Relaxed structures from a DFT study of atomic I adsorbed on Ni(111)

They can include metastable forms and reference structures, such as a clean host or a free molecule. Learned potentials proposed many of the starting structures, and made any amorphous part.

A slab (INi64, net moment 39.6 μB), relaxed in rev-vdW-DF2 with the first 32 atoms held:
65
Lattice="9.8909 0 0 -4.9455 8.5658 0 0 0 22.5" pbc="T T F"
Ni 0 0 6
Ni 2.473 0 6
Ni 4.946 0 6
Ni 7.418 0 6
Ni -1.236 2.141 6
Ni 1.236 2.141 6
Ni 3.709 2.141 6
Ni 6.182 2.141 6
Ni -2.473 4.283 6
Ni 0 4.283 6
Ni 2.473 4.283 6
Ni 4.946 4.283 6
Ni -3.709 6.424 6
Ni -1.236 6.424 6
Ni 1.236 6.424 6
Ni 3.709 6.424 6
Ni 0 1.428 8.019
Ni 2.473 1.428 8.019
Ni 4.946 1.428 8.019
Ni 7.418 1.428 8.019
Ni -1.236 3.569 8.019
Ni 1.236 3.569 8.019
Ni 3.709 3.569 8.019
Ni 6.182 3.569 8.019
Ni -2.473 5.71 8.019
Ni 0 5.71 8.019
Ni 2.473 5.71 8.019
Ni 4.946 5.71 8.019
Ni -3.709 7.852 8.019
Ni -1.236 7.852 8.019
Ni 1.236 7.852 8.019
Ni 3.709 7.852 8.019
Ni 1.253 0.705 10.045
Ni 3.714 0.706 10.041
Ni 6.174 0.704 10.045
Ni 8.659 0.712 10.026
Ni 0.004 2.852 10.026
Ni 2.478 2.851 10.03
Ni 4.95 2.85 10.03
Ni 7.423 2.853 10.027
Ni -1.231 5.008 10.045
Ni 1.24 4.995 10.03
Ni 3.714 4.994 10.032
Ni 6.188 4.996 10.03
Ni -2.464 7.138 10.041
Ni 0.001 7.138 10.042
Ni 2.476 7.136 10.03
Ni 4.952 7.136 10.03
Ni 7.441 0 12.024
Ni 9.877 0.001 12.023
Ni -1.233 2.139 12.028
Ni 1.229 2.153 12.023
Ni 3.713 2.164 12.022
Ni 6.197 2.152 12.025
Ni 0.011 4.263 12.024
Ni 2.48 4.281 12.029
Ni 4.95 4.28 12.029
Ni 7.417 4.264 12.025
Ni 1.265 6.408 12.023
Ni 3.714 6.419 12.029
Ni 6.164 6.41 12.022
Ni 2.43 0.025 12.068
Ni 4.997 0.022 12.07
Ni -1.23 6.369 12.07
I -1.232 7.849 14.153

A slab (INi64, net moment 39.6 μB), relaxed in rev-vdW-DF2 with the first 32 atoms held:
65
Lattice="9.8909 0 0 -4.9455 8.5658 0 0 0 22.5" pbc="T T F"
Ni 0 0 6
Ni 2.473 0 6
Ni 4.946 0 6
Ni 7.418 0 6
Ni -1.236 2.141 6
Ni 1.236 2.141 6
Ni 3.709 2.141 6
Ni 6.182 2.141 6
Ni -2.473 4.283 6
Ni 0 4.283 6
Ni 2.473 4.283 6
Ni 4.946 4.283 6
Ni -3.709 6.424 6
Ni -1.236 6.424 6
Ni 1.236 6.424 6
Ni 3.709 6.424 6
Ni 0 1.428 8.019
Ni 2.473 1.428 8.019
Ni 4.946 1.428 8.019
Ni 7.418 1.428 8.019
Ni -1.236 3.569 8.019
Ni 1.236 3.569 8.019
Ni 3.709 3.569 8.019
Ni 6.182 3.569 8.019
Ni -2.473 5.71 8.019
Ni 0 5.71 8.019
Ni 2.473 5.71 8.019
Ni 4.946 5.71 8.019
Ni -3.709 7.852 8.019
Ni -1.236 7.852 8.019
Ni 1.236 7.852 8.019
Ni 3.709 7.852 8.019
Ni 1.229 0.704 10.044
Ni 3.713 0.712 10.025
Ni 6.197 0.705 10.044
Ni 8.659 0.706 10.04
Ni 0.004 2.85 10.029
Ni 2.476 2.853 10.026
Ni 4.949 2.852 10.025
Ni 7.422 2.85 10.029
Ni -1.232 4.994 10.031
Ni 1.243 4.996 10.029
Ni 3.714 5.007 10.044
Ni 6.184 4.995 10.029
Ni -2.471 7.136 10.029
Ni 0.006 7.136 10.029
Ni 2.481 7.138 10.04
Ni 4.945 7.138 10.04
Ni 2.495 0 12.023
Ni 4.931 0.001 12.023
Ni 3.712 2.139 12.027
Ni -1.233 2.164 12.02
Ni 1.251 2.151 12.024
Ni 6.173 2.152 12.023
Ni -2.466 4.281 12.028
Ni 0.003 4.28 12.029
Ni 2.471 4.264 12.024
Ni 4.956 4.263 12.023
Ni -3.681 6.408 12.021
Ni -1.232 6.419 12.028
Ni 1.217 6.409 12.021
Ni 0.052 0.023 12.068
Ni 7.374 0.025 12.067
Ni 3.715 6.367 12.068
I 3.715 7.849 14.149

A slab (INi64, net moment 39.8 μB), relaxed in rev-vdW-DF2 with the first 32 atoms held:
65
Lattice="9.8909 0 0 -4.9455 8.5658 0 0 0 22.5" pbc="T T F"
Ni 0 0 6
Ni 2.473 0 6
Ni 4.946 0 6
Ni 7.418 0 6
Ni -1.236 2.141 6
Ni 1.236 2.141 6
Ni 3.709 2.141 6
Ni 6.182 2.141 6
Ni -2.473 4.283 6
Ni 0 4.283 6
Ni 2.473 4.283 6
Ni 4.946 4.283 6
Ni -3.709 6.424 6
Ni -1.236 6.424 6
Ni 1.236 6.424 6
Ni 3.709 6.424 6
Ni 0 1.428 8.019
Ni 2.473 1.428 8.019
Ni 4.946 1.428 8.019
Ni 7.418 1.428 8.019
Ni -1.236 3.569 8.019
Ni 1.236 3.569 8.019
Ni 3.709 3.569 8.019
Ni 6.182 3.569 8.019
Ni -2.473 5.71 8.019
Ni 0 5.71 8.019
Ni 2.473 5.71 8.019
Ni 4.946 5.71 8.019
Ni -3.709 7.852 8.019
Ni -1.236 7.852 8.019
Ni 1.236 7.852 8.019
Ni 3.709 7.852 8.019
Ni 1.241 0.711 10.028
Ni 3.716 0.71 10.027
Ni 6.186 0.717 10.028
Ni 8.658 0.71 10.027
Ni 0.005 2.853 10.028
Ni 2.478 2.853 10.028
Ni 4.95 2.862 10.038
Ni 7.424 2.862 10.038
Ni -1.239 4.989 10.038
Ni 1.241 4.996 10.027
Ni 3.721 4.989 10.038
Ni 6.186 4.994 10.043
Ni -2.476 7.131 10.038
Ni 0 7.133 10.028
Ni 2.481 7.133 10.028
Ni 4.958 7.132 10.038
Ni 0.001 0.012 12.021
Ni 2.482 0.011 12.021
Ni -1.22 2.127 12.021
Ni 1.243 2.138 12.029
Ni 3.705 2.128 12.021
Ni 6.188 2.111 12.019
Ni 0.021 4.276 12.021
Ni 2.463 4.277 12.021
Ni -1.207 6.434 12.02
Ni 1.241 6.423 12.026
Ni 3.689 6.436 12.019
Ni 0.005 8.563 12.027
Ni 2.476 8.563 12.026
Ni -2.431 4.259 12.073
Ni 4.916 4.262 12.072
Ni -3.706 6.46 12.072
I 6.19 4.992 14.173
